Relaxed structures from a DFT study of SiMe3(NHSiMe3) adsorbed on AlN(0001), with NH2 on three in four of the top Al atoms and NH3 on the rest

They can include metastable forms and reference structures, such as a clean host or a free molecule. Learned potentials proposed many of the starting structures, and made any amorphous part.

A slab (Al48C6H55N61Si2), relaxed in r2SCAN+rVV10 with the first 57 atoms held:
172
Lattice="10.7517 0 0 -5.3759 9.3113 0 0 0 36" pbc="T T F"
H 1.787 0.009 5
H -0.886 1.552 5
H 1.786 3.095 5
H 7.163 3.113 5
H 4.49 4.656 5
H 1.787 6.216 5
H 7.163 6.199 5
H -0.885 7.759 5
H 1.787 9.303 5
N 7.169 0.002 6.022
N 4.48 1.552 6.023
N 9.854 1.552 6.022
N 1.793 3.106 6.022
N 7.169 3.103 6.022
N -0.896 4.656 6.023
N 4.478 4.656 6.022
N -3.583 6.209 6.023
N 1.793 6.206 6.022
N -0.897 7.76 6.023
N 4.48 7.759 6.023
N -3.583 9.31 6.023
Al 3.621 0.063 6.587
Al 0.896 1.552 6.617
Al 6.199 1.552 6.587
Al 3.62 3.041 6.587
Al -1.755 3.167 6.587
Al 0.823 4.656 6.587
Al 6.272 4.656 6.617
Al -1.755 6.144 6.587
Al 3.62 6.271 6.587
Al 0.896 7.76 6.617
Al 6.199 7.759 6.587
Al 3.621 9.248 6.587
N 3.584 0 8.482
N 8.96 0 8.482
N 0.896 1.552 8.482
N 6.272 1.552 8.482
N -1.792 3.104 8.482
N 3.584 3.104 8.482
N 0.896 4.656 8.482
N 6.272 4.656 8.482
N -1.792 6.207 8.482
N 3.584 6.207 8.482
N -4.48 7.759 8.482
N 0.896 7.759 8.482
Al 1.792 0 9.07
Al 7.168 0 9.07
Al -0.896 1.552 9.07
Al 4.48 1.552 9.07
Al 1.792 3.104 9.07
Al 7.168 3.104 9.07
Al -0.896 4.656 9.07
Al 4.48 4.656 9.07
Al -3.584 6.207 9.07
Al 1.792 6.207 9.07
Al -0.896 7.759 9.07
Al 4.48 7.759 9.07
N 1.79 0.007 10.945
N 7.162 6.203 10.946
N -0.889 7.757 10.946
N -0.892 1.549 10.952
N 4.48 1.554 10.958
N 1.786 3.103 10.951
N 7.168 3.108 10.951
N -0.894 4.654 10.957
N 4.483 4.651 10.951
N 1.793 6.212 10.951
N 4.478 7.758 10.958
N 1.787 9.31 10.951
Al 8.953 0.003 11.565
Al 0.896 1.553 11.582
Al 6.278 1.556 11.567
Al 3.575 3.107 11.567
Al 8.959 3.097 11.566
Al 0.902 4.661 11.568
Al 6.27 4.654 11.583
Al -1.798 6.211 11.551
Al 3.584 6.198 11.567
Al -4.474 7.763 11.553
Al 0.898 7.759 11.583
Al -1.793 9.304 11.552
N -1.785 3.095 13.449
N -1.804 6.211 13.425
N -4.47 7.769 13.429
N -1.791 9.299 13.427
N 3.571 9.308 13.449
N 0.897 1.553 13.462
N 6.274 1.563 13.451
N 3.563 3.1 13.451
N 0.901 4.673 13.453
N 6.27 4.654 13.462
N 3.595 6.192 13.452
N 0.898 7.758 13.462
Al 4.473 1.546 13.966
Al -0.901 4.662 13.968
Al 4.486 7.757 13.964
Al 1.802 0.004 14.065
Al 7.155 0.005 14.091
Al 9.857 1.538 14.084
Al 1.768 3.11 14.088
Al 7.177 3.112 14.092
Al 4.485 4.632 14.087
Al 1.808 6.223 14.09
Al 7.161 6.213 14.061
Al -0.898 7.749 14.058
N 1.873 0.078 15.937
N 7.006 0.052 15.934
N 9.89 1.385 15.925
N 4.428 1.466 15.896
N 1.582 3.156 15.93
N 7.293 3.214 15.936
N 4.524 4.437 15.928
N -0.946 4.748 15.897
N 7.04 6.23 15.919
N 1.946 6.354 15.933
N -0.857 7.635 15.918
N 4.57 7.748 15.894
H 1.021 0.553 16.235
H 5.226 0.889 16.193
H 3.535 1.016 16.183
H -1.845 4.363 16.213
H 7.047 5.261 16.237
H -0.877 5.755 16.161
H 5.405 7.188 16.166
H -0.03 8.137 16.238
H 4.677 8.721 16.205
H 4.521 2.415 16.27
H -0.173 4.197 16.279
H 3.702 7.353 16.267
H 7.18 0.909 16.438
H 9.059 1.103 16.422
H 7.956 2.64 16.434
H 1.777 4.024 16.409
H 3.668 4.168 16.39
H 2.599 5.742 16.403
H -2.935 6.65 16.417
H -1.626 8.094 16.393
H -3.574 8.472 16.367
H -0.354 2.081 16.456
H 1.882 2.386 16.512
H 6.44 3.313 16.472
H 5.029 5.079 16.524
H 1.128 6.471 16.516
H 1.962 8.569 16.468
H 10.569 0.29 18.208
H 5.886 6.366 18.195
H -0.904 6.36 18.337
H -0.179 9.306 18.266
H -2.966 9.042 18.602
C 10.384 0.103 19.268
C 5.661 6.423 19.263
C 5.188 0.008 19.358
H 4.596 6.218 19.407
C -0.926 6.371 19.43
H 3.958 9.128 19.372
N -2.987 8.538 19.484
H 4.949 1.024 19.683
H 0.828 9.09 19.691
H -0.224 1.05 19.795
H -1.638 5.609 19.759
H 6.222 5.621 19.752
H 0.065 6.08 19.791
Si -4.6 8.098 19.946
Si -1.411 8.076 20.037
C 5.973 8.032 21.806
C -1.333 8.081 21.904
H 4.917 7.899 22.058
H -0.298 7.931 22.224
H 6.517 7.197 22.252
H -4.435 8.952 22.283
H -1.677 9.029 22.321
H -1.926 7.282 22.351

A slab (Al48C6H55N61Si2), relaxed in r2SCAN+rVV10 with the first 57 atoms held:
172
Lattice="10.7517 0 0 -5.3759 9.3113 0 0 0 36" pbc="T T F"
H 1.787 0.009 5
H -0.886 1.552 5
H 1.786 3.095 5
H 7.163 3.113 5
H 4.49 4.656 5
H 1.787 6.216 5
H 7.163 6.199 5
H -0.885 7.759 5
H 1.787 9.303 5
N 7.169 0.002 6.022
N 4.48 1.552 6.023
N 9.854 1.552 6.022
N 1.793 3.106 6.022
N 7.169 3.103 6.022
N -0.896 4.656 6.023
N 4.478 4.656 6.022
N -3.583 6.209 6.023
N 1.793 6.206 6.022
N -0.897 7.76 6.023
N 4.48 7.759 6.023
N -3.583 9.31 6.023
Al 3.621 0.063 6.587
Al 0.896 1.552 6.617
Al 6.199 1.552 6.587
Al 3.62 3.041 6.587
Al -1.755 3.167 6.587
Al 0.823 4.656 6.587
Al 6.272 4.656 6.617
Al -1.755 6.144 6.587
Al 3.62 6.271 6.587
Al 0.896 7.76 6.617
Al 6.199 7.759 6.587
Al 3.621 9.248 6.587
N 3.584 0 8.482
N 8.96 0 8.482
N 0.896 1.552 8.482
N 6.272 1.552 8.482
N -1.792 3.104 8.482
N 3.584 3.104 8.482
N 0.896 4.656 8.482
N 6.272 4.656 8.482
N -1.792 6.207 8.482
N 3.584 6.207 8.482
N -4.48 7.759 8.482
N 0.896 7.759 8.482
Al 1.792 0 9.07
Al 7.168 0 9.07
Al -0.896 1.552 9.07
Al 4.48 1.552 9.07
Al 1.792 3.104 9.07
Al 7.168 3.104 9.07
Al -0.896 4.656 9.07
Al 4.48 4.656 9.07
Al -3.584 6.207 9.07
Al 1.792 6.207 9.07
Al -0.896 7.759 9.07
Al 4.48 7.759 9.07
N 1.79 0.006 10.947
N -0.89 1.552 10.948
N 7.165 3.11 10.947
N 7.164 6.204 10.948
N -0.89 7.758 10.947
N 1.789 9.306 10.947
N 4.478 1.554 10.957
N 1.789 3.103 10.954
N -0.894 4.657 10.957
N 4.482 4.655 10.954
N 1.792 6.211 10.955
N 4.479 7.759 10.957
Al 8.957 0.005 11.558
Al 0.897 1.554 11.583
Al 6.278 1.552 11.554
Al 3.578 3.109 11.569
Al 8.957 3.1 11.556
Al 0.9 4.658 11.572
Al 6.27 4.658 11.583
Al -1.797 6.212 11.56
Al 3.583 6.204 11.571
Al -4.474 7.762 11.559
Al 0.896 7.759 11.583
Al -1.794 9.304 11.556
N 8.956 0.007 13.436
N 6.279 1.551 13.429
N 8.956 3.099 13.431
N -1.802 6.212 13.439
N -4.471 7.767 13.437
N -1.791 9.301 13.432
N 0.898 1.556 13.464
N 3.576 3.103 13.458
N 0.895 4.664 13.461
N 6.268 4.659 13.464
N 3.59 6.206 13.46
N 0.896 7.759 13.464
Al 4.486 1.544 13.963
Al -0.909 4.654 13.979
Al 4.486 7.772 13.978
Al 1.799 0.008 14.069
Al 7.167 0.006 14.073
Al 9.853 1.554 14.073
Al 1.781 3.107 14.095
Al 7.169 3.102 14.067
Al 4.482 4.647 14.092
Al 1.798 6.217 14.088
Al 7.159 6.211 14.075
Al -0.895 7.752 14.07
N 7.111 0.008 15.943
N 1.886 0.087 15.928
N 4.516 1.458 15.896
N 9.884 1.5 15.933
N 1.654 3.155 15.941
N 7.2 3.158 15.925
N 4.507 4.516 15.937
N -1.006 4.664 15.915
N 7.056 6.245 15.937
N 1.898 6.311 15.934
N -0.863 7.652 15.93
N 4.557 7.844 15.913
H 5.361 0.93 16.182
H 3.65 0.976 16.198
H -0.066 2.054 16.236
H 6.316 3.573 16.22
H -1.894 4.201 16.192
H -0.985 5.648 16.229
H 5.404 7.333 16.221
H 1.823 8.337 16.214
H 4.597 8.841 16.198
H 1.1 0.586 16.332
H 4.562 2.405 16.277
H -0.22 4.14 16.306
H 7.022 5.314 16.339
H 3.719 7.419 16.31
H -0.036 8.085 16.324
H 7.922 0.442 16.373
H 9.101 1.95 16.392
H 7.211 2.258 16.391
H 1.77 4.049 16.397
H 3.678 4.176 16.403
H 2.614 5.766 16.394
H -2.891 6.665 16.39
H -1.623 8.136 16.396
H -3.525 8.496 16.389
H 2.025 2.429 16.539
H 4.966 5.194 16.531
H 1.075 6.338 16.521
H 5.415 3.119 18.199
H 2.55 7.606 18.184
H 2.899 1.012 18.287
H -0.435 6.676 18.36
H 6.139 0.391 18.457
C 5.318 3.115 19.287
C 2.594 7.613 19.275
N 5.809 0.24 19.409
C 2.961 1.163 19.367
C -0.292 6.652 19.445
H 2.297 1.992 19.63
H 4.629 3.921 19.553
H 2.955 6.633 19.597
H 3.329 8.362 19.578
H 6.299 3.363 19.699
H 0.055 5.653 19.724
H 2.556 0.26 19.833
Si 4.718 1.471 19.95
H -1.276 6.799 19.9
Si 0.906 7.988 19.99
C 4.676 1.566 21.816
C 1.005 7.954 21.855
H 4.082 2.436 22.109
H 5.672 1.684 22.245
H 1.434 6.998 22.169
H 1.643 8.748 22.246
H 4.211 0.692 22.273
H 0.028 8.04 22.333

A slab (Al48C6H55N61Si2), relaxed in r2SCAN+rVV10 with the first 57 atoms held:
172
Lattice="10.7517 0 0 -5.3759 9.3113 0 0 0 36" pbc="T T F"
H 1.787 0.009 5
H -0.886 1.552 5
H 1.786 3.095 5
H 7.163 3.113 5
H 4.49 4.656 5
H 1.787 6.216 5
H 7.163 6.199 5
H -0.885 7.759 5
H 1.787 9.303 5
N 7.169 0.002 6.022
N 4.48 1.552 6.023
N 9.854 1.552 6.022
N 1.793 3.106 6.022
N 7.169 3.103 6.022
N -0.896 4.656 6.023
N 4.478 4.656 6.022
N -3.583 6.209 6.023
N 1.793 6.206 6.022
N -0.897 7.76 6.023
N 4.48 7.759 6.023
N -3.583 9.31 6.023
Al 3.621 0.063 6.587
Al 0.896 1.552 6.617
Al 6.199 1.552 6.587
Al 3.62 3.041 6.587
Al -1.755 3.167 6.587
Al 0.823 4.656 6.587
Al 6.272 4.656 6.617
Al -1.755 6.144 6.587
Al 3.62 6.271 6.587
Al 0.896 7.76 6.617
Al 6.199 7.759 6.587
Al 3.621 9.248 6.587
N 3.584 0 8.482
N 8.96 0 8.482
N 0.896 1.552 8.482
N 6.272 1.552 8.482
N -1.792 3.104 8.482
N 3.584 3.104 8.482
N 0.896 4.656 8.482
N 6.272 4.656 8.482
N -1.792 6.207 8.482
N 3.584 6.207 8.482
N -4.48 7.759 8.482
N 0.896 7.759 8.482
Al 1.792 0 9.07
Al 7.168 0 9.07
Al -0.896 1.552 9.07
Al 4.48 1.552 9.07
Al 1.792 3.104 9.07
Al 7.168 3.104 9.07
Al -0.896 4.656 9.07
Al 4.48 4.656 9.07
Al -3.584 6.207 9.07
Al 1.792 6.207 9.07
Al -0.896 7.759 9.07
Al 4.48 7.759 9.07
N 1.791 0.006 10.946
N 7.163 6.202 10.946
N -0.889 7.756 10.945
N -0.893 1.549 10.951
N 4.48 1.553 10.958
N 1.787 3.102 10.95
N 7.169 3.108 10.952
N -0.895 4.654 10.959
N 4.484 4.651 10.95
N 1.794 6.212 10.951
N 4.478 7.759 10.957
N 1.788 9.309 10.952
Al 8.954 0.003 11.567
Al 0.895 1.553 11.582
Al 6.279 1.555 11.566
Al 3.576 3.107 11.565
Al 8.96 3.096 11.567
Al 0.903 4.66 11.566
Al 6.271 4.653 11.584
Al -1.798 6.212 11.554
Al 3.586 6.198 11.565
Al -4.473 7.761 11.552
Al 0.897 7.758 11.581
Al -1.792 9.303 11.553
N 3.564 3.1 13.449
N -1.804 6.212 13.431
N 3.599 6.192 13.448
N -4.469 7.765 13.426
N -1.788 9.296 13.429
N 0.895 1.552 13.461
N 6.276 1.562 13.45
N -1.784 3.094 13.452
N 0.902 4.673 13.45
N 6.27 4.653 13.464
N 0.896 7.756 13.46
N 3.573 9.307 13.451
Al 4.474 1.546 13.963
Al -0.9 4.663 13.965
Al 4.49 7.757 13.968
Al 1.8 0.002 14.06
Al 7.155 0.001 14.086
Al 9.857 1.537 14.094
Al 1.768 3.108 14.084
Al 7.179 3.111 14.093
Al 4.485 4.632 14.087
Al 1.812 6.223 14.079
Al 7.16 6.212 14.067
Al -0.896 7.747 14.068
N 1.875 0.089 15.921
N 6.997 0.065 15.928
N 9.885 1.384 15.937
N 4.411 1.479 15.891
N 1.579 3.163 15.925
N 7.287 3.217 15.936
N 4.524 4.449 15.931
N -0.948 4.738 15.894
N 7.042 6.234 15.928
N 1.939 6.371 15.917
N -0.848 7.657 15.941
N 4.577 7.751 15.896
H 1.035 0.568 16.244
H 5.199 0.9 16.206
H 3.508 1.034 16.161
H -1.851 4.353 16.202
H 7.057 5.267 16.25
H -0.868 5.731 16.187
H 5.408 7.189 16.179
H -0.032 8.204 16.222
H 4.683 8.722 16.215
H 4.501 2.431 16.261
H -0.18 4.168 16.259
H 3.703 7.354 16.252
H 7.168 0.946 16.391
H 9.053 1.103 16.434
H 1.774 4.035 16.396
H 3.663 4.202 16.399
H 2.553 5.755 16.43
H -2.929 6.662 16.41
H -1.628 8.139 16.377
H -3.544 8.503 16.39
H -0.354 2.071 16.474
H 1.876 2.4 16.518
H 7.943 2.65 16.452
H 6.433 3.332 16.467
H 5.035 5.101 16.51
H 1.117 6.561 16.475
H 1.979 8.615 16.49
H 0.695 5.088 18.126
H 6.031 1.504 18.22
H 3.102 0.315 18.321
H 3.026 7.139 18.448
H -0.298 7.636 18.505
C 0.677 5.017 19.215
C 6.075 1.462 19.31
C 3.211 0.431 19.403
N 0.053 7.845 19.437
H 1.358 4.213 19.502
H -0.335 4.722 19.507
C 2.932 7.038 19.532
H 7.118 1.287 19.589
H 2.895 1.448 19.652
H 5.789 2.445 19.694
H 3.625 6.257 19.858
H -2.866 9.051 19.876
Si 4.959 0.111 19.982
Si 1.161 6.642 20.006
H 3.263 7.979 19.98
C 5.029 0.209 21.847
C 1.079 6.454 21.863
H 6.052 0.184 22.227
H 4.589 1.156 22.171
H 1.69 5.598 22.163
H 0.058 6.266 22.203
H -0.904 8.713 22.325
H 1.456 7.325 22.399

A slab (Al48C6H55N61Si2), relaxed in r2SCAN+rVV10 with the first 57 atoms held:
172
Lattice="10.7517 0 0 -5.3759 9.3113 0 0 0 36" pbc="T T F"
H 1.787 0.009 5
H -0.886 1.552 5
H 1.786 3.095 5
H 7.163 3.113 5
H 4.49 4.656 5
H 1.787 6.216 5
H 7.163 6.199 5
H -0.885 7.759 5
H 1.787 9.303 5
N 7.169 0.002 6.022
N 4.48 1.552 6.023
N 9.854 1.552 6.022
N 1.793 3.106 6.022
N 7.169 3.103 6.022
N -0.896 4.656 6.023
N 4.478 4.656 6.022
N -3.583 6.209 6.023
N 1.793 6.206 6.022
N -0.897 7.76 6.023
N 4.48 7.759 6.023
N -3.583 9.31 6.023
Al 3.621 0.063 6.587
Al 0.896 1.552 6.617
Al 6.199 1.552 6.587
Al 3.62 3.041 6.587
Al -1.755 3.167 6.587
Al 0.823 4.656 6.587
Al 6.272 4.656 6.617
Al -1.755 6.144 6.587
Al 3.62 6.271 6.587
Al 0.896 7.76 6.617
Al 6.199 7.759 6.587
Al 3.621 9.248 6.587
N 3.584 0 8.482
N 8.96 0 8.482
N 0.896 1.552 8.482
N 6.272 1.552 8.482
N -1.792 3.104 8.482
N 3.584 3.104 8.482
N 0.896 4.656 8.482
N 6.272 4.656 8.482
N -1.792 6.207 8.482
N 3.584 6.207 8.482
N -4.48 7.759 8.482
N 0.896 7.759 8.482
Al 1.792 0 9.07
Al 7.168 0 9.07
Al -0.896 1.552 9.07
Al 4.48 1.552 9.07
Al 1.792 3.104 9.07
Al 7.168 3.104 9.07
Al -0.896 4.656 9.07
Al 4.48 4.656 9.07
Al -3.584 6.207 9.07
Al 1.792 6.207 9.07
Al -0.896 7.759 9.07
Al 4.48 7.759 9.07
N 1.791 0.007 10.946
N 1.787 3.103 10.95
N 7.163 6.203 10.946
N -0.889 7.757 10.945
N -0.893 1.548 10.951
N 4.48 1.554 10.958
N 7.168 3.109 10.951
N -0.894 4.655 10.959
N 4.484 4.653 10.95
N 1.794 6.213 10.951
N 4.478 7.759 10.958
N 1.788 9.309 10.952
Al 8.954 0.003 11.569
Al 0.895 1.554 11.581
Al 6.279 1.555 11.565
Al 3.576 3.108 11.565
Al 8.96 3.096 11.565
Al 0.904 4.661 11.565
Al 6.271 4.655 11.584
Al -1.798 6.213 11.553
Al 3.586 6.2 11.567
Al -4.474 7.762 11.553
Al 0.897 7.759 11.584
Al -1.792 9.304 11.553
N 6.277 1.563 13.448
N -1.783 3.095 13.449
N 3.565 3.102 13.448
N 0.905 4.675 13.449
N -1.803 6.215 13.429
N -4.471 7.766 13.428
N -1.789 9.298 13.429
N 0.895 1.554 13.459
N 6.271 4.656 13.463
N 3.598 6.194 13.451
N 0.896 7.759 13.464
N 3.572 9.308 13.454
Al 4.475 1.548 13.96
Al -0.897 4.665 13.958
Al 4.489 7.758 13.973
Al 1.799 0.004 14.059
Al 7.154 0.005 14.091
Al 9.859 1.539 14.092
Al 1.769 3.11 14.082
Al 7.179 3.112 14.087
Al 4.485 4.634 14.087
Al 1.811 6.224 14.085
Al 7.161 6.214 14.068
Al -0.896 7.749 14.069
N 1.865 0.087 15.92
N 6.996 0.062 15.936
N 9.883 1.386 15.937
N 4.419 1.489 15.886
N 1.578 3.16 15.922
N 7.292 3.215 15.929
N 4.526 4.451 15.93
N -0.947 4.74 15.885
N 7.041 6.235 15.93
N 1.934 6.372 15.925
N -0.866 7.659 15.943
N 4.576 7.749 15.904
H 1.021 0.564 16.235
H 5.201 0.912 16.215
H 3.519 1.05 16.162
H -1.851 4.345 16.178
H -0.881 5.734 16.178
H 5.411 7.189 16.181
H -0.046 8.193 16.239
H 4.682 8.721 16.22
H 4.508 2.441 16.254
H -0.178 4.174 16.256
H 7.05 5.268 16.251
H 3.705 7.351 16.267
H 7.16 0.933 16.417
H 9.047 1.101 16.424
H 7.95 2.642 16.435
H 1.777 4.026 16.402
H 3.667 4.204 16.402
H 2.549 5.757 16.438
H -2.93 6.659 16.421
H -1.643 8.16 16.363
H -3.56 8.497 16.381
H -0.363 2.076 16.477
H 1.874 2.392 16.51
H 6.441 3.329 16.465
H 5.041 5.101 16.509
H 1.11 6.552 16.483
H 1.977 8.598 16.479
H 0.727 5.025 18.15
H 3.055 0.443 18.174
H 8.207 4.388 18.233
H -0.972 7.196 18.453
H 4.658 0.709 18.882
C 3.602 0.546 19.115
C 0.642 4.762 19.206
H 0.742 3.676 19.285
C -2.383 4.291 19.308
N -1.184 7.028 19.433
H -4.284 7.807 19.381
H 8.554 3.234 19.525
H 3.23 1.444 19.614
H 1.488 5.221 19.724
H 7.432 4.571 19.798
Si -0.98 5.379 19.912
Si -2.007 8.351 20.195
C -3.839 7.996 20.362
H -4.377 8.83 20.822
H -4.02 7.11 20.978
C -0.935 5.251 21.775
H -0.224 8.869 21.841
C -1.304 8.712 21.89
H -0.766 4.209 22.062
H -1.878 5.56 22.233
H -0.135 5.852 22.209
H 3.619 0.313 22.288
H -1.493 7.914 22.609

The free adsorbate (C6H19NSi2), relaxed in r2SCAN+rVV10:
28
C6H19NSi2
Si -1.57 0.084 -0.228
C -1.907 -1.363 -1.367
H -1.213 -2.185 -1.182
H -2.92 -1.748 -1.228
H -1.801 -1.071 -2.414
C -1.759 -0.5 1.539
H -1.035 -1.278 1.791
H -2.755 -0.919 1.704
H -1.62 0.323 2.244
C -2.795 1.448 -0.593
H -2.69 1.811 -1.619
H -2.658 2.298 0.079
H -3.822 1.094 -0.479
C 2.86 1.013 -1.022
Si 1.577 0.185 0.057
C 1.905 0.629 1.845
C 1.685 -1.674 -0.12
N 0.019 0.732 -0.466
H 2.73 0.746 -2.073
H 3.87 0.719 -0.725
H 2.802 2.101 -0.942
H 1.853 1.71 1.998
H 1.173 0.166 2.51
H 2.897 0.295 2.162
H 2.659 -2.039 0.215
H 1.549 -1.981 -1.159
H 0.926 -2.185 0.477
H 0.04 1.586 -1.005
